Relaxed point defects in Mg3HgS4 (P-43m)

Each is one defect in a periodic cell, named by the atoms that it adds and removes. Nearby atoms may have rearranged, and its site needn't be the most stable one. Unless it was free, the lattice is the bulk crystal's, which may come from another functional.

One interstitial O atom (Hg12Mg36OS48, charge +1, atomic moments summing to 0.7 μB), loosely relaxed in r2SCAN:
97
Lattice="5.7237 11.4475 5.7237 5.7237 5.7237 -11.4475 -5.7237 11.4475 -5.7237" pbc="T T T"
O 1.386 19.51 -15.716
Mg 0.026 14.258 -14.282
Mg 3.03 16.869 -14.008
S 4.224 18.649 -12.92
S 1.426 15.592 -12.791
Hg 5.711 11.533 -11.451
Mg -2.85 14.307 -11.454
Mg 2.861 8.596 -11.422
Mg 2.861 14.234 -11.367
Hg -0.029 17.225 -11.386
Hg 5.747 17.153 -11.414
Mg 2.862 20.04 -11.423
S 4.251 10 -9.982
S -1.486 15.685 -9.96
S 4.252 21.407 -9.957
S 1.457 12.891 -9.906
S 7.218 12.945 -9.947
S 4.247 15.674 -9.95
S 1.494 18.661 -9.937
Mg 2.885 5.759 -8.578
Mg 0.003 8.58 -8.583
Mg 5.8 8.743 -8.603
Mg 2.861 11.428 -8.561
Mg -2.834 11.474 -8.594
Mg -0.018 14.31 -8.566
Mg 5.738 14.316 -8.561
Mg 2.868 17.159 -8.573
Mg -0.002 20.033 -8.569
Mg 5.73 20.037 -8.574
Mg 2.865 22.874 -8.575
S 4.355 7.244 -7.29
S 1.483 9.952 -7.192
S 7.244 10.022 -7.155
S 4.238 12.932 -7.207
S -1.549 12.996 -7.158
S 1.486 15.674 -7.209
S 7.22 15.699 -7.188
S 4.243 18.656 -7.209
S 1.483 21.402 -7.198
S 7.227 21.404 -7.202
S 4.239 24.358 -7.202
Mg 2.918 8.574 -5.769
Hg 0.026 11.519 -5.777
Hg -0.006 17.165 -5.764
Hg 5.697 11.486 -5.687
Mg 2.865 14.308 -5.719
Mg 8.564 14.288 -5.71
Mg -2.956 14.458 -5.709
Hg 5.705 17.183 -5.714
Mg 2.873 20.036 -5.718
Hg 5.734 22.885 -5.727
S -3.922 12.243 -4.502
S 1.526 7.207 -4.286
S -1.458 9.952 -4.278
S 1.502 18.611 -4.276
S 4.246 9.95 -4.245
S 1.49 12.929 -4.235
S 7.215 12.927 -4.213
S -1.491 15.706 -4.229
S 4.253 15.676 -4.243
S 9.981 15.67 -4.214
S 7.219 18.655 -4.234
S 4.251 21.413 -4.231
Mg -2.849 5.712 -2.863
Mg 2.865 5.73 -2.879
Mg 0.04 8.562 -2.899
Mg 2.867 11.434 -2.868
Mg -0.014 14.298 -2.875
Mg 5.738 14.32 -2.851
Mg 2.863 17.145 -2.866
Mg 0.002 19.975 -2.942
Mg -2.839 17.203 -2.837
S 1.538 21.318 -1.566
S 1.429 4.298 -1.517
S -1.491 7.241 -1.508
S 4.222 7.21 -1.487
S 1.476 9.96 -1.493
S 4.24 12.931 -1.498
S 1.466 15.673 -1.495
S 7.246 15.699 -1.496
S 4.251 18.626 -1.499
S -1.465 18.686 -1.473
Mg 2.857 8.595 0.001
Hg 5.727 11.46 -0.023
Mg 2.862 14.311 -0.019
Hg -0.003 17.155 -0.009
Hg 5.742 17.159 -0.009
Mg 2.889 19.969 0.004
S 4.243 9.973 1.477
S 1.482 12.943 1.476
S 7.219 12.929 1.477
S 4.242 15.686 1.464
S 1.49 18.635 1.483
Mg 2.841 11.446 2.838
Mg 5.739 14.32 2.821
S 4.24 12.945 4.225
Hg 5.448 11.085 5.353

One interstitial Na atom (Hg6Mg18NaS24, charge -1), relaxed in r2SCAN:
49
Lattice="-5.7237 -5.7237 5.7237 -5.7237 5.7237 5.7237 -5.7237 0 -11.4475" pbc="T T T"
S -7.263 1.46 -7.188
Mg -8.818 -2.717 -5.783
Hg -5.782 0.063 -5.656
Mg -8.566 2.92 -5.707
Hg -11.521 0.083 -5.594
S -9.966 -4.305 -4.291
S -7.19 -1.58 -4.26
S -9.918 1.488 -4.268
S -12.957 -1.504 -4.195
S -12.898 4.221 -4.182
Mg -11.472 -2.974 -2.88
Mg -8.559 -0.095 -2.874
Mg -2.846 -0.025 -2.835
Mg -11.46 2.77 -2.732
Mg -5.67 -2.716 -2.63
S -9.828 -1.83 -1.633
S -13.293 1.63 -1.558
S -7.167 1.476 -1.491
S -10.048 4.29 -1.39
S -4.204 -1.356 -1.309
Hg -10.435 0.762 -1.019
Mg -8.58 -2.974 0.01
Mg -8.71 2.768 0.025
Hg -5.802 0.085 0.109
Na -12.417 1.035 0.96
S -9.97 -4.268 1.548
S -12.98 -1.476 1.535
S -7.273 -1.492 1.489
S -4.235 1.507 1.531
S -7.246 4.205 1.465
S -9.91 1.631 1.836
Mg -5.761 -2.867 2.836
Mg -11.475 -2.82 2.845
Mg -14.407 -0.089 2.937
Mg -8.597 -0.005 2.948
Mg -2.882 -0.026 2.872
Mg -5.777 2.846 2.873
S -4.419 -1.362 4.204
S -12.904 1.417 4.215
S -4.279 4.199 4.22
S -7.191 -4.254 4.251
S -9.944 -1.543 4.27
S -7.223 1.502 4.309
Mg -8.571 -2.892 5.744
Hg -11.48 -0.087 5.691
Hg -5.733 5.651 5.721
Mg -8.586 2.87 5.794
S -10.05 1.466 7.154
Mg -8.687 0 8.572

One interstitial Na atom (Hg6Mg18NaS24, atomic moments summing to 0.6 μB), relaxed in r2SCAN:
49
Lattice="-5.7237 -5.7237 5.7237 -5.7237 5.7237 5.7237 -5.7237 0 -11.4475" pbc="T T T"
S -7.196 -1.455 -9.94
S -7.241 1.476 -7.182
Mg -8.77 -2.729 -5.793
Hg -5.759 0.058 -5.681
Mg -8.584 2.891 -5.679
S -7.174 -1.58 -4.278
S -9.918 -4.296 -4.249
S -12.951 -1.5 -4.211
S -9.967 1.46 -4.229
Mg -11.476 -2.947 -2.895
Mg -8.523 -0.07 -2.922
Mg -5.77 2.883 -2.861
Mg -2.85 0.012 -2.831
Mg -11.503 2.827 -2.836
Mg -5.659 -2.728 -2.68
S -9.82 -1.731 -1.64
S -7.219 1.458 -1.47
S -13.139 1.564 -1.516
S -4.207 -1.38 -1.355
S -10.072 4.176 -1.366
Hg -10.575 0.603 -0.879
Mg -8.566 -2.949 0.014
Hg -5.778 0.062 0.094
Mg -8.6 2.831 0.066
Na -12.572 1.036 1.116
S -9.978 -4.251 1.525
S -7.259 -1.494 1.482
S -4.257 1.516 1.523
S -7.213 4.261 1.491
S -12.996 -1.505 1.551
S -9.943 1.569 1.68
Mg -5.762 -2.863 2.844
Mg -8.606 -0.023 2.915
Mg -2.882 0.013 2.866
Mg -5.767 2.865 2.889
Mg -14.437 -0.169 2.984
S -4.371 -1.386 4.199
S -12.928 1.425 4.188
S -4.264 4.206 4.25
S -7.199 -4.23 4.266
S -9.971 -1.525 4.26
S -7.25 1.499 4.274
Mg -8.597 -2.873 5.743
Hg -11.446 -0.023 5.697
Hg -5.708 5.709 5.71
Hg -5.808 0.057 5.791
Mg -8.587 2.877 5.782
S -10.008 1.479 7.196
Mg -8.653 -0.022 8.587

One interstitial Na atom (Hg12Mg36NaS48, charge +1), relaxed in r2SCAN:
97
Lattice="5.7237 11.4475 5.7237 5.7237 5.7237 -11.4475 -5.7237 11.4475 -5.7237" pbc="T T T"
Mg 0.008 14.283 -14.292
Mg 2.865 17.163 -14.148
S 4.233 12.928 -12.936
S 1.461 15.663 -12.89
S 4.265 18.671 -12.896
Mg 2.859 8.591 -11.451
Hg 0.026 11.462 -11.481
Hg 5.701 22.867 -11.46
Hg 5.717 11.48 -11.433
Mg 2.869 14.29 -11.431
Hg -0.009 17.189 -11.42
Hg 5.747 17.158 -11.422
Mg 2.859 20.044 -11.429
S 4.255 9.952 -9.976
S 1.486 12.917 -9.956
S -1.486 15.684 -9.966
S 4.247 15.677 -9.969
S 1.49 18.651 -9.959
S 4.24 21.409 -9.955
S 7.189 24.339 -9.947
Mg 2.86 5.721 -8.582
Mg 5.722 8.606 -8.567
Mg 2.887 11.442 -8.605
Mg 8.586 11.457 -8.572
Mg 0.023 14.331 -8.611
Mg 5.728 14.304 -8.587
Mg 2.869 17.159 -8.594
Mg 0.002 20.03 -8.59
Mg 5.725 20.025 -8.592
Mg 2.858 22.885 -8.583
Mg 8.591 22.875 -8.577
S 4.252 7.201 -7.221
S 1.51 9.923 -7.243
S 7.215 9.965 -7.203
S -1.479 12.947 -7.233
S 4.243 12.92 -7.215
S 1.489 15.682 -7.209
S 7.215 15.682 -7.213
S 4.246 18.641 -7.226
S 1.484 21.4 -7.21
S 7.211 21.397 -7.215
S 4.232 24.373 -7.209
Mg 2.869 20.012 -5.751
Mg 2.867 2.872 -5.74
Hg 0.03 5.702 -5.72
Mg 2.889 8.566 -5.722
Na -2.842 11.44 -5.725
Hg 0.22 11.44 -5.716
Hg 5.729 11.451 -5.724
Mg 2.888 14.318 -5.739
Mg 8.57 14.289 -5.732
Mg -2.855 14.466 -5.73
Hg 0.026 17.199 -5.749
Hg 5.728 17.171 -5.742
Hg 11.258 17.162 -5.746
S 4.259 15.68 -4.255
S 7.228 18.641 -4.255
S 4.273 21.386 -4.289
S 1.489 7.211 -4.248
S -1.475 9.936 -4.219
S 4.246 9.962 -4.249
S -4.226 12.943 -4.225
S 7.213 12.922 -4.237
S 1.513 12.963 -4.205
S -1.453 15.727 -4.23
S 9.957 15.651 -4.22
S 1.504 18.651 -4.245
Mg 2.875 22.89 -3.029
Mg 0.012 2.882 -2.892
Mg 2.872 5.735 -2.877
Mg 5.73 14.303 -2.87
Mg 2.872 17.148 -2.886
Mg -0.009 20.003 -2.896
Mg 5.729 20.004 -2.896
Mg 0.027 8.555 -2.833
Mg 2.886 11.432 -2.847
Mg -0.004 14.331 -2.842
S 1.462 4.278 -1.504
S 4.24 7.209 -1.491
S 1.488 9.962 -1.482
S 4.24 12.94 -1.491
S 1.493 15.694 -1.486
S 7.214 15.682 -1.497
S 4.27 18.617 -1.513
S -1.475 18.66 -1.484
S 1.498 21.385 -1.509
Mg 2.868 8.582 -0.002
Hg 5.708 11.432 -0.035
Mg 2.866 14.312 -0.005
Mg 2.871 19.865 -0.002
S 7.19 12.943 1.444
S 1.495 7.209 1.487
S 4.25 9.959 1.476
S 1.496 12.937 1.481
S 4.242 15.694 1.472
Mg 2.85 11.43 2.836
S 4.227 12.956 4.193

One interstitial Ni atom (Hg6Mg18NiS24, charge +2, atomic moments summing to 1.7 μB), relaxed in r2SCAN:
49
Lattice="-5.7237 -5.7237 5.7237 -5.7237 5.7237 5.7237 -5.7237 0 -11.4475" pbc="T T T"
S -7.195 -1.473 -9.929
S -7.252 1.455 -7.194
Hg -5.573 0.12 -5.897
Mg -8.581 -2.875 -5.844
Mg -8.618 2.844 -5.725
S -9.981 1.465 -4.266
S -9.894 -4.172 -4.174
S -7.208 -1.551 -4.222
Mg -11.582 -2.873 -2.885
Ni -8.585 -2.802 -2.86
Mg -8.579 0.093 -2.869
Mg -11.424 2.842 -2.885
Mg -5.739 2.842 -2.853
Mg -2.853 0.014 -2.848
S -7.265 -4.172 -1.561
S -15.659 -1.474 -1.505
S -9.961 -1.541 -1.506
S -4.19 -1.473 -1.467
S -12.896 1.459 -1.519
S -7.18 1.466 -1.47
S -9.951 4.188 -1.477
Hg -5.694 -0.022 0.004
Mg -8.538 2.843 -0.006
Mg -8.578 -2.874 0.111
Hg -11.572 0.118 0.146
S -9.989 -4.269 1.507
S -12.926 -1.529 1.461
S -7.188 -1.474 1.487
S -9.908 1.458 1.46
S -4.247 1.499 1.46
S -7.214 4.256 1.486
Mg -2.904 0.011 2.837
Mg -5.717 -2.841 2.853
Mg -14.301 -0.099 2.854
Mg -8.529 0.012 2.87
Mg -5.717 2.847 2.854
Mg -11.303 2.851 2.872
S -7.196 -4.209 4.232
S -9.956 -1.481 4.186
S -4.242 -1.478 4.219
S -7.186 1.499 4.249
Hg -5.931 5.512 5.508
Mg -8.601 -2.862 5.708
Hg -5.732 -0.022 5.696
Mg -8.552 2.864 5.726
Hg -11.213 -0.213 5.915
S -7.239 -1.469 7.172
S -9.959 1.515 7.2
Mg -8.577 0.015 8.557

One interstitial Ni atom (Hg6Mg18NiS24, charge +4, atomic moments summing to 3.1 μB), relaxed in r2SCAN:
49
Lattice="-5.7237 -5.7237 5.7237 -5.7237 5.7237 5.7237 -5.7237 0 -11.4475" pbc="T T T"
S -7.189 -1.462 -9.897
S -7.282 1.494 -7.22
Hg -5.517 0.277 -6
Mg -8.591 -2.844 -5.865
Hg -11.414 -0.03 -5.687
Mg -8.625 2.875 -5.728
S -9.996 1.51 -4.261
S -4.283 1.457 -4.198
S -9.883 -4.156 -4.145
S -7.285 -1.577 -4.126
Mg -11.634 -2.824 -2.92
Mg -11.443 2.857 -2.851
Ni -8.596 -2.863 -2.847
Mg -2.851 0.03 -2.835
Mg -8.599 0.141 -2.849
Mg -5.754 2.85 -2.846
S -9.91 -1.579 -1.57
S -7.311 -4.154 -1.548
S -12.905 1.457 -1.497
S -4.164 -1.432 -1.39
S -7.201 1.506 -1.436
S -9.992 4.197 -1.424
Hg -5.776 -0.033 -0.014
Mg -8.561 2.873 0.036
Mg -8.598 -2.838 0.173
Hg -11.669 0.277 0.304
S -12.922 -1.522 1.455
S -7.197 -1.436 1.527
S -9.908 1.495 1.529
S -4.26 1.495 1.454
S -7.228 4.243 1.536
Mg -2.908 0.003 2.837
Mg -5.738 -2.831 2.881
Mg -14.32 -0.164 2.879
Mg -8.567 0 2.923
Mg -5.736 2.83 2.883
Mg -11.286 2.9 2.945
S -7.2 -4.205 4.242
S -10.01 -1.471 4.204
S -4.271 -1.442 4.233
S -7.222 1.495 4.313
Hg -5.995 5.463 5.475
Mg -8.631 -2.866 5.662
Mg -8.574 2.869 5.817
Hg -11.186 -0.258 6.004
S -7.312 -1.434 7.133
S -9.995 1.522 7.242
Mg -8.615 0.031 8.586
S -9.958 -1.481 9.943

One interstitial Ni atom (Hg6Mg18NiS24, charge +1, atomic moments summing to 0.9 μB), relaxed in r2SCAN:
49
Lattice="-5.7237 -5.7237 5.7237 -5.7237 5.7237 5.7237 -5.7237 0 -11.4475" pbc="T T T"
S -7.187 -1.473 -9.947
S -7.236 1.459 -7.194
Mg -8.576 -2.877 -5.811
Hg -5.628 0.052 -5.833
Mg -8.607 2.848 -5.722
S -9.951 -4.203 -4.234
S -7.209 -1.548 -4.235
S -9.962 1.459 -4.249
Mg -11.539 -2.87 -2.88
Ni -8.576 -2.867 -2.868
Mg -8.577 0.015 -2.866
Mg -2.852 0.003 -2.857
Mg -11.428 2.844 -2.882
Mg -5.738 2.845 -2.856
S -7.217 -4.201 -1.497
S -9.954 -1.553 -1.504
S -15.67 -1.478 -1.494
S -4.206 -1.48 -1.473
S -12.899 1.456 -1.512
S -7.197 1.46 -1.483
S -9.942 4.209 -1.497
Hg -5.705 -0.015 -0.005
Mg -8.554 2.848 -0.01
Mg -8.578 -2.869 0.08
Hg -11.505 0.038 0.074
S -9.984 -4.265 1.502
S -12.936 -1.511 1.477
S -7.191 -1.471 1.487
S -9.928 1.465 1.462
S -4.243 1.492 1.467
S -7.208 4.251 1.474
Mg -2.883 0.004 2.842
Mg -5.719 -2.848 2.855
Mg -14.298 -0.031 2.851
Mg -8.552 0.009 2.866
Mg -11.355 2.853 2.866
Mg -5.717 2.859 2.854
S -7.209 -4.214 4.226
S -9.966 -1.478 4.203
S -4.238 -1.48 4.223
S -7.189 1.492 4.242
Hg -5.812 5.649 5.621
Mg -8.601 -2.858 5.708
Hg -5.719 -0.015 5.707
Mg -8.553 2.868 5.724
Hg -11.322 -0.087 5.817
S -7.228 -1.474 7.177
S -9.948 1.514 7.206
Mg -8.58 0.004 8.567

One interstitial Ni atom (Hg6Mg18NiS24, charge +3, atomic moments summing to 2.4 μB), relaxed in r2SCAN:
49
Lattice="-5.7237 -5.7237 5.7237 -5.7237 5.7237 5.7237 -5.7237 0 -11.4475" pbc="T T T"
S -7.2 -1.475 -9.927
S -7.262 1.455 -7.215
Hg -5.485 0.25 -5.998
Mg -8.597 -2.856 -5.894
Mg -8.63 2.842 -5.741
S -9.981 1.476 -4.273
S -9.867 -4.181 -4.155
S -7.277 -1.604 -4.152
Mg -11.624 -2.857 -2.91
Ni -8.578 -2.885 -2.868
Mg -8.58 0.139 -2.868
Mg -11.431 2.84 -2.9
Mg -2.848 0.008 -2.842
Mg -5.728 2.839 -2.839
S -7.292 -4.181 -1.58
S -9.88 -1.605 -1.584
S -12.902 1.456 -1.526
S -7.177 1.477 -1.465
S -4.188 -1.458 -1.445
S -9.978 4.168 -1.45
Hg -5.683 0.002 0.014
Mg -8.526 2.843 0.006
Mg -8.56 -2.856 0.159
Hg -11.668 0.254 0.256
S -12.901 -1.551 1.434
S -9.981 -4.27 1.511
S -7.17 -1.456 1.491
S -9.894 1.457 1.48
S -4.242 1.513 1.459
S -7.217 4.254 1.495
Mg -2.921 0.004 2.816
Mg -5.717 -2.842 2.854
Mg -14.302 -0.198 2.855
Mg -8.511 0.004 2.892
Mg -5.718 2.837 2.854
Mg -11.259 2.866 2.897
S -7.196 -4.208 4.227
S -9.953 -1.48 4.185
S -4.259 -1.46 4.216
S -7.193 1.513 4.252
Hg -5.993 5.45 5.448
Mg -8.597 -2.867 5.701
Hg -5.744 0.002 5.687
Mg -8.559 2.858 5.735
Hg -11.156 -0.274 5.978
S -7.241 -1.455 7.152
S -9.961 1.515 7.208
Mg -8.584 0.007 8.55
S -9.936 -1.475 9.935

One interstitial Ni atom (Hg12Mg36NiS48), relaxed in r2SCAN:
97
Lattice="5.7237 11.4475 5.7237 5.7237 5.7237 -11.4475 -5.7237 11.4475 -5.7237" pbc="T T T"
S 1.527 18.69 -15.642
Mg 2.862 17.125 -14.307
S 4.193 18.688 -12.968
S 4.236 12.928 -12.933
S 1.475 15.675 -12.921
S 4.241 24.389 -12.926
Mg 2.861 14.299 -11.44
Hg -0.001 17.171 -11.444
Mg 2.856 20.024 -11.405
S 4.239 9.964 -9.968
S 1.482 12.921 -9.961
S 7.203 12.942 -9.962
S -1.484 15.682 -9.961
S 4.232 15.682 -9.962
S 7.216 18.665 -9.951
S 4.245 21.41 -9.957
S 7.209 24.374 -9.958
S 1.475 18.644 -9.944
Mg 5.69 8.581 -8.581
Mg 2.86 11.441 -8.584
Mg 0.003 14.304 -8.587
Mg 5.717 14.315 -8.583
Mg 2.858 17.155 -8.577
Mg 8.584 17.169 -8.583
Mg 5.722 20.028 -8.577
Mg 2.858 22.885 -8.578
Mg 8.585 22.884 -8.584
Mg 5.718 25.747 -8.582
S 4.23 7.199 -7.203
S 7.246 9.921 -7.239
S 1.483 9.957 -7.205
S -1.482 12.922 -7.216
S 4.236 12.932 -7.22
S 1.478 15.676 -7.202
S 7.205 15.688 -7.204
S 4.23 18.65 -7.206
S 9.953 18.665 -7.215
S 1.477 21.403 -7.201
S 7.202 21.41 -7.202
S 4.233 24.372 -7.205
Mg -2.859 14.305 -5.755
Mg 2.858 8.581 -5.717
Hg 0.002 11.446 -5.725
Hg 5.723 11.46 -5.719
Mg 2.865 14.302 -5.728
Mg 8.584 14.314 -5.716
Hg 0.013 17.193 -5.733
Hg 5.721 17.174 -5.721
Mg 2.859 20.029 -5.717
Mg 8.58 20.031 -5.723
Hg 5.72 22.894 -5.723
Mg 2.86 25.753 -5.721
S 1.483 7.198 -4.24
S -1.476 9.951 -4.246
S 4.242 9.955 -4.244
S 1.495 12.92 -4.242
S 7.222 12.932 -4.23
S -1.513 15.655 -4.209
S 4.242 15.678 -4.243
S 9.964 15.683 -4.231
S 7.21 18.65 -4.235
S 1.491 18.656 -4.222
S 4.243 21.405 -4.241
Mg 2.859 5.718 -2.862
Mg 0.004 8.576 -2.861
Mg 5.712 8.583 -2.854
Mg 2.866 11.433 -2.863
Ni -2.841 14.313 -2.869
Mg 0.03 14.3 -2.864
Mg 5.727 14.304 -2.862
Mg 2.865 17.16 -2.861
Mg 8.581 17.159 -2.859
Mg 0.002 20.038 -2.86
Mg 5.722 20.027 -2.861
Mg 2.862 22.883 -2.865
S 1.476 4.239 -1.485
S 4.221 7.209 -1.483
S 1.483 9.958 -1.489
S 4.237 12.927 -1.491
S 1.484 15.684 -1.477
S 7.204 15.681 -1.479
S 4.239 18.647 -1.488
S 1.491 21.406 -1.482
Hg 0.002 5.729 0.002
Mg 2.858 8.592 0
Hg 0.014 11.444 0.015
Hg 5.722 11.453 0
Mg 2.866 14.304 0.002
Hg -0.001 17.173 0
Hg 5.722 17.17 -0.002
Mg 2.862 20.022 -0.002
S 4.239 9.965 1.485
S 7.209 12.927 1.489
S 4.241 15.686 1.48
Mg 2.862 5.758 2.863
Mg 5.719 14.307 2.858
Hg 5.713 11.449 5.714

One interstitial Co atom (CoHg6Mg18S24, charge +3, atomic moments summing to 3.4 μB), relaxed in r2SCAN:
49
Lattice="-5.7237 -5.7237 5.7237 -5.7237 5.7237 5.7237 -5.7237 0 -11.4475" pbc="T T T"
S -7.21 -1.47 -9.919
S -7.269 1.467 -7.209
Hg -5.502 0.253 -5.987
Mg -8.604 -2.849 -5.882
Mg -8.64 2.85 -5.737
S -9.995 1.485 -4.271
S -9.878 -4.194 -4.154
S -7.279 -1.569 -4.153
Mg -11.623 -2.851 -2.901
Co -8.586 -2.876 -2.863
Mg -8.586 0.168 -2.862
Mg -11.442 2.846 -2.892
Mg -2.855 0.012 -2.841
Mg -5.73 2.846 -2.834
S -7.294 -4.193 -1.57
S -9.892 -1.571 -1.573
S -12.909 1.465 -1.514
S -7.176 1.484 -1.454
S -4.194 -1.456 -1.441
S -9.988 4.172 -1.439
Hg -5.682 0.002 0.022
Mg -8.528 2.851 0.014
Mg -8.568 -2.849 0.158
Hg -11.665 0.259 0.261
S -12.904 -1.547 1.437
S -9.987 -4.26 1.513
S -7.177 -1.454 1.493
S -9.901 1.47 1.487
S -4.247 1.516 1.466
S -7.218 4.259 1.501
Mg -2.928 0.01 2.827
Mg -5.725 -2.837 2.86
Mg -14.309 -0.208 2.861
Mg -8.517 0.01 2.895
Mg -5.725 2.841 2.861
Mg -11.273 2.875 2.901
S -7.204 -4.205 4.229
S -9.955 -1.476 4.19
S -4.267 -1.457 4.225
S -7.2 1.516 4.258
Hg -6.006 5.455 5.455
Mg -8.604 -2.864 5.706
Hg -5.758 0.002 5.694
Mg -8.565 2.86 5.744
Hg -11.155 -0.269 5.984
S -7.249 -1.454 7.161
S -9.966 1.518 7.218
Mg -8.59 0.011 8.563
S -9.947 -1.47 9.942

One interstitial Co atom (CoHg6Mg18S24, charge +1, atomic moments summing to 1.9 μB), relaxed in r2SCAN:
49
Lattice="-5.7237 -5.7237 5.7237 -5.7237 5.7237 5.7237 -5.7237 0 -11.4475" pbc="T T T"
S -7.223 1.441 -7.217
Hg -5.623 0.009 -5.854
Mg -8.585 -2.905 -5.808
Mg -8.598 2.831 -5.751
S -9.965 -4.266 -4.272
S -9.981 1.458 -4.29
S -7.222 -1.522 -4.241
Mg -11.524 -2.91 -2.916
Co -8.574 -2.894 -2.896
Mg -2.858 -0.013 -2.876
Mg -8.574 0.066 -2.897
Mg -11.438 2.829 -2.903
Mg -5.732 2.829 -2.881
S -9.926 -1.549 -1.553
S -7.206 -4.261 -1.503
S -4.213 -1.507 -1.506
S -12.908 1.448 -1.528
S -7.184 1.458 -1.487
S -9.938 4.178 -1.525
Mg -8.568 -2.907 0.05
Hg -11.5 -0.003 0.028
Hg -5.7 -0.047 -0.026
Mg -8.561 2.831 -0.02
S -9.943 1.446 1.439
S -4.242 1.467 1.444
S -9.984 -4.283 1.474
S -12.932 -1.535 1.453
S -7.196 -1.498 1.463
S -7.21 4.229 1.464
Mg -5.717 -2.871 2.832
Mg -14.299 -0.06 2.825
Mg -8.555 -0.005 2.834
Mg -2.882 -0.012 2.829
Mg -11.377 2.821 2.845
Mg -5.717 2.832 2.829
S -7.198 -4.244 4.213
S -9.945 -1.512 4.174
S -4.232 -1.508 4.204
S -7.191 1.47 4.218
Hg -5.833 5.568 5.571
Mg -8.59 -2.884 5.694
Hg -5.722 -0.045 5.675
Mg -8.566 2.841 5.696
Hg -11.312 -0.152 5.789
S -7.221 -1.497 7.163
S -9.964 1.48 7.171
S -7.205 4.224 7.202
Mg -8.576 -0.006 8.539
S -9.936 -1.504 9.916

One interstitial Co atom (CoHg6Mg18S24, charge -1, atomic moments summing to 1.9 μB), relaxed in r2SCAN:
49
Lattice="-5.7237 -5.7237 5.7237 -5.7237 5.7237 5.7237 -5.7237 0 -11.4475" pbc="T T T"
S -7.147 1.368 -7.222
S -9.713 3.974 -7.198
Hg -5.738 -0.155 -5.78
Mg -8.704 -2.932 -5.712
Hg -11.405 -0.014 -5.718
Mg -8.491 2.653 -5.664
S -12.908 -1.503 -4.252
S -4.381 1.457 -4.327
S -12.802 4.297 -4.32
S -7.238 -1.545 -4.248
S -9.967 1.421 -4.158
S -9.747 -4.281 -3.954
Mg -11.445 -2.944 -2.877
Mg -3.006 -0.016 -2.93
Mg -11.528 2.856 -2.88
Mg -5.79 -2.9 -2.821
Mg -8.566 -0.058 -2.836
Mg -14.333 -0.042 -2.822
S -9.953 -1.547 -1.486
S -4.262 -1.528 -1.49
S -7.207 1.482 -1.496
S -12.934 1.379 -1.37
S -9.932 4.084 -1.427
S -7.173 -4.259 -1.342
Co -14.723 -0.005 0.022
Hg -11.246 -0.019 0.013
Hg -5.651 0.04 -0.038
Mg -8.605 -2.884 0.058
Mg -8.524 2.806 0.083
S -12.964 -1.445 1.444
S -7.219 -1.391 1.415
S -4.246 1.484 1.498
S -9.947 1.488 1.567
S -7.187 4.226 1.574
Mg -11.47 -2.848 2.848
Mg -5.768 -2.796 2.816
Mg -2.776 -0.056 2.765
Mg -8.576 -0.021 2.922
Mg -5.679 2.837 2.961
Mg -14.233 -0.087 3.07
S -7.698 -3.917 3.911
S -4.221 -1.438 4.201
S -10.089 -1.399 4.258
S -7.199 1.46 4.278
Hg -5.394 -4.794 4.781
Mg -8.698 -2.777 5.743
Mg -8.491 2.935 5.757
Hg -11.415 0.045 5.884
S -9.891 1.545 7.219

One interstitial Co atom (CoHg6Mg18S24, charge -3, atomic moments summing to 1.9 μB), loosely relaxed in r2SCAN:
49
Lattice="-5.7237 -5.7237 5.7237 -5.7237 5.7237 5.7237 -5.7237 0 -11.4475" pbc="T T T"
S -7.173 1.45 -7.227
Mg -8.558 -2.75 -5.82
Hg -5.45 0.218 -5.813
Mg -8.639 2.898 -5.789
Hg -10.665 4.914 -4.952
S -7.142 -1.337 -4.387
S -9.992 1.462 -4.296
S -12.902 -1.474 -4.218
S -9.744 -3.953 -4.096
Mg -11.508 3.015 -3.074
Mg -5.64 -2.729 -3.011
Mg -8.551 0.133 -2.921
Mg -11.452 -2.797 -2.827
Co -8.517 -2.505 -2.8
Mg -2.653 0.067 -2.695
S -7.2 -3.871 -1.56
S -4.214 -1.448 -1.557
S -13.011 1.554 -1.635
S -7.155 1.439 -1.48
S -10.023 4.173 -1.465
S -9.965 -1.37 -1.418
Hg -5.638 -0.1 -0.002
Hg -11.683 0.178 -0.038
Mg -8.533 2.873 0.002
Mg -8.52 -2.729 0.123
S -12.851 -1.568 1.39
S -9.978 1.432 1.449
S -4.237 1.484 1.423
S -1.917 -1.672 1.53
S -9.851 -4.192 1.567
S -7.095 -1.445 1.568
S -7.376 4.093 1.708
Mg -2.929 -0.001 2.836
Mg -5.724 2.841 2.831
Mg -5.682 -3.061 2.873
Mg -14.217 -0.078 2.886
Mg -8.535 0.01 2.89
Mg -11.367 -2.762 2.981
S -9.573 -1.67 4.187
S -4.308 -1.465 4.211
S -7.216 1.508 4.275
S -6.882 -4.451 4.451
Hg -12.25 -0.847 4.853
Mg -8.345 -3.024 5.705
Hg -5.801 -0.053 5.685
Mg -8.842 2.711 5.723
S -10.269 1.262 6.984
Mg -8.728 0.066 8.372
S -9.773 -1.64 9.646
